Relaxed crystal structures

WSi2O6 (I-42m), relaxed in r2SCAN+U:
{"group": "I-42m", "cell": {"a": 9.041, "c": 9.832}, "sites": [["W", "4d", 0, 0.5, 0.25], ["Si", "8f", 0.2409, 0, 0], ["O", "8i", 0.1386, 0.1386, 0.0443], ["O", "16j", 0.0479, 0.3419, 0.8719]]}

WSiO5 (Cc), relaxed in r2SCAN+U:
{"group": "Ia", "cell": {"a": 12.752, "b": 5.469, "c": 5.284, "beta": 90.69}, "sites": [["W", "4a", 0, 0.0045, 0.03], ["Si", "4a", 0.2496, 0.9046, 0.9219], ["O", "4a", 0.9813, 0.2741, 0.2111], ["O", "4a", 0.0188, 0.7836, 0.2719], ["O", "4a", 0.1445, 0.0642, -0.0322], ["O", "4a", 0.3552, 0.0638, -0.0267], ["O", "4a", 0.2494, 0.6873, 0.1312]]}

W4Si3O16 (P-4), relaxed in r2SCAN+U:
{"group": "P-4", "cell": {"a": 7.968, "c": 7.87}, "sites": [["W", "4h", 0.1453, 0.1458, 0.3598], ["Si", "1a", 0, 0, 0], ["Si", "2g", 0, 0.5, 0.5234], ["O", "4h", 0.1058, 0.8759, 0.8764], ["O", "4h", 0.1094, 0.1156, 0.6139], ["O", "4h", 0.114, 0.3758, 0.4044], ["O", "4h", 0.1262, 0.6139, 0.6373]]}

W3Si2O12 (Pbcn), relaxed in r2SCAN+U:
{"group": "Pbcn", "cell": {"a": 11.982, "b": 9.112, "c": 9.294}, "sites": [["W", "8d", 0.3718, 0.2707, 0.4493], ["W", "4c", 0, 0.4646, 0.25], ["Si", "8d", 0.3552, 0.3876, 0.1108], ["O", "8d", 0.1402, 0.0572, 0.0679], ["O", "8d", 0.0672, 0.3512, 0.122], ["O", "8d", 0.2664, 0.3025, 0.0059], ["O", "8d", 0.398, 0.0797, 0.3314], ["O", "8d", 0.476, 0.3102, 0.0863], ["O", "8d", 0.3206, 0.3696, 0.2778]]}

W3Si2O12 (C2/c), relaxed in r2SCAN+U:
{"group": "C2/c", "cell": {"a": 15.339, "b": 8.977, "c": 9.636, "beta": 125.8}, "sites": [["W", "8f", 0.8843, 0.7277, 0.9345], ["W", "4e", 0, 0.0398, 0.25], ["Si", "8f", 0.1391, 0.6134, 0.2532], ["O", "8f", 0.9094, 0.9241, 0.0736], ["O", "8f", 0.0346, 0.7033, 0.0987], ["O", "8f", 0.8553, 0.6163, 0.0747], ["O", "8f", 0.0755, 0.1522, 0.2035], ["O", "8f", 0.865, 0.5555, 0.8038], ["O", "8f", 0.7447, 0.8007, 0.7896]]}

W4SiO12 (C2/c), relaxed in r2SCAN+U:
{"group": "C2/c", "cell": {"a": 15.975, "b": 9.188, "c": 9.497, "beta": 121.78}, "sites": [["W", "8f", 0.9046, 0.7726, 0.9338], ["Si", "4e", 0, 0.0212, 0.25], ["W", "8f", 0.1417, 0.6039, 0.2526], ["O", "8f", 0.9266, 0.9219, 0.0906], ["O", "8f", 0.0491, 0.7025, 0.0795], ["O", "8f", 0.8721, 0.6326, 0.0755], ["O", "8f", 0.068, 0.1201, 0.2085], ["O", "8f", 0.8733, 0.5856, 0.7959], ["O", "8f", 0.7581, 0.8317, 0.798]]}

W3O8 (P21), relaxed in r2SCAN+U:
{"group": "P2_1", "cell": {"a": 9.026, "b": 9.067, "c": 9.06, "beta": 90.38}, "sites": [["W", "2a", 0, 0, 0.249], ["W", "2a", 0.0988, 0.3962, 0.1491], ["W", "2a", 0.1613, 0.159, 0.5949], ["W", "2a", 0.3411, 0.8413, 0.089], ["W", "2a", 0.3948, 0.5991, 0.6454], ["W", "2a", 0.4963, 0.4949, 0.2517], ["O", "2a", 0.0137, 0.0109, 0.7468], ["O", "2a", 0.0508, 0.2987, 0.6893], ["O", "2a", 0.0537, 0.2068, 0.188], ["O", "2a", 0.066, 0.053, 0.4568], ["O", "2a", 0.0707, 0.4356, 0.9589], ["O", "2a", 0.2021, 0.9398, 0.1975], ["O", "2a", 0.2033, 0.5663, 0.6881], ["O", "2a", 0.2282, 0.7369, 0.9777], ["O", "2a", 0.2736, 0.27, 0.4912], ["O", "2a", 0.2891, 0.4304, 0.1976], ["O", "2a", 0.3014, 0.0563, 0.6993], ["O", "2a", 0.4307, 0.5555, 0.4548], ["O", "2a", 0.4387, 0.7864, 0.6808], ["O", "2a", 0.4436, 0.7023, 0.1864], ["O", "2a", 0.4441, 0.946, 0.9513], ["O", "2a", 0.4937, 0.9894, 0.2424]]}
